Relaxed crystal structures

Cu2MgGeO4 (Pc), relaxed in r2SCAN:
{"group": "Pn", "cell": {"a": 6.49, "b": 5.528, "c": 5.272, "beta": 91.6}, "sites": [["Ge", "2a", 0, 0.8518, 0], ["Mg", "2a", 0.2525, 0.3351, -0.0146], ["Cu", "2a", 0.5058, 0.7648, -0.0356], ["Cu", "2a", 0.7241, 0.3584, 0.0059], ["O", "2a", 0.985, 0.833, 0.3316], ["O", "2a", 0.5054, 0.8504, 0.3898], ["O", "2a", 0.2858, 0.3002, 0.3575], ["O", "2a", 0.7158, 0.3194, 0.4014]]}

Cu2MgGeO4 (C2/m), relaxed in r2SCAN:
{"group": "I2/m", "cell": {"a": 5.202, "b": 2.954, "c": 11.904, "beta": 107.41}, "sites": [["Ge", "2a", 0, 0, 0], ["Mg", "2c", 0.5, 0.5, 0], ["Cu", "4i", 0.4696, 0, 0.247], ["O", "4i", 0.3627, 0, 0.085], ["O", "4i", 0.4128, 0, 0.5896]]}

Cu2ZnGeO4 (C2/m), relaxed in r2SCAN:
{"group": "I2/m", "cell": {"a": 5.287, "b": 2.946, "c": 11.935, "beta": 107.33}, "sites": [["Ge", "2a", 0, 0, 0], ["Zn", "2c", 0.5, 0.5, 0], ["Cu", "4i", 0.4643, 0, 0.2469], ["O", "4i", 0.3586, 0, 0.0852], ["O", "4i", 0.4186, 0, 0.5903]]}

Ag2MgGeO4 (C2/m), relaxed in r2SCAN:
{"group": "I2/m", "cell": {"a": 5.212, "b": 2.976, "c": 12.905, "beta": 107.12}, "sites": [["Ge", "2a", 0, 0, 0], ["Mg", "2c", 0.5, 0.5, 0], ["Ag", "4i", 0.4902, 0, 0.2469], ["O", "4i", 0.3616, 0, 0.0778], ["O", "4i", 0.4112, 0, 0.5822]]}

Tl2Ge2O7 (C2/m), relaxed in r2SCAN:
{"group": "C2/m", "cell": {"a": 6.992, "b": 8.941, "c": 4.987, "beta": 102.56}, "sites": [["Tl", "4g", 0, 0.3018, 0], ["Ge", "4i", 0.2276, 0, 0.414], ["O", "2c", 0, 0, 0.5], ["O", "4i", 0.4023, 0, 0.7237], ["O", "8j", 0.2411, 0.1629, 0.2218]]}

NaAg3Ge2O6 (C2/m), relaxed in r2SCAN:
{"group": "C2/m", "cell": {"a": 5.196, "b": 8.996, "c": 6.458, "beta": 105.55}, "sites": [["Na", "2a", 0, 0, 0], ["Ge", "4g", 0, 0.3333, 0], ["Ag", "2d", 0.5, 0, 0.5], ["Ag", "4h", 0, 0.1717, 0.5], ["O", "4i", 0.4412, 0, 0.1661], ["O", "8j", 0.8623, 0.1917, 0.1649]]}

NaAg3Ge2O6 (P6322), relaxed in r2SCAN:
{"group": "P6_322", "cell": {"a": 5.196, "c": 12.434}, "sites": [["Na", "2c", "1/3", "2/3", 0.25], ["Ge", "2b", 0, 0, 0.25], ["Ge", "2d", "1/3", "2/3", 0.75], ["Ag", "6g", 0.3287, 0, 0], ["O", "12i", 0.3339, 0.0521, 0.1672]]}

NaAg3Ge2O6 (P1), relaxed in r2SCAN:
{"group": "P1", "cell": {"a": 6.492, "b": 6.225, "c": 5.014, "alpha": 90.86, "beta": 91.38, "gamma": 59.06}, "sites": [["Na", "1a", 0.827, 0.505, 0.52], ["Ag", "1a", 0.439, 0.1597, 0.5039], ["Ag", "1a", 0.207, 0.4061, 0.0129], ["Ag", "1a", 0.5129, 0.8444, 0.0252], ["Ge", "1a", 0.8583, 0.156, 0.0414], ["Ge", "1a", 0.1617, 0.825, 0.5447], ["O", "1a", 0.8485, 0.4354, -0.015], ["O", "1a", 0.6026, 0.1553, -0.0572], ["O", "1a", 0.1378, 0.5669, 0.4777], ["O", "1a", 0.4362, 0.7974, 0.4843], ["O", "1a", 0.9143, 0.0991, 0.394], ["O", "1a", 0.115, 0.8927, 0.8966]]}

NaAg3Ge2O6 (P63/mcm), relaxed in r2SCAN:
{"group": "P6_3/mcm", "cell": {"a": 5.194, "c": 12.467}, "sites": [["Na", "2b", 0, 0, 0], ["Ge", "4d", "1/3", "2/3", 0], ["Ag", "6g", 0.3451, 0, 0.25], ["O", "12k", 0.3834, 0, 0.0824]]}
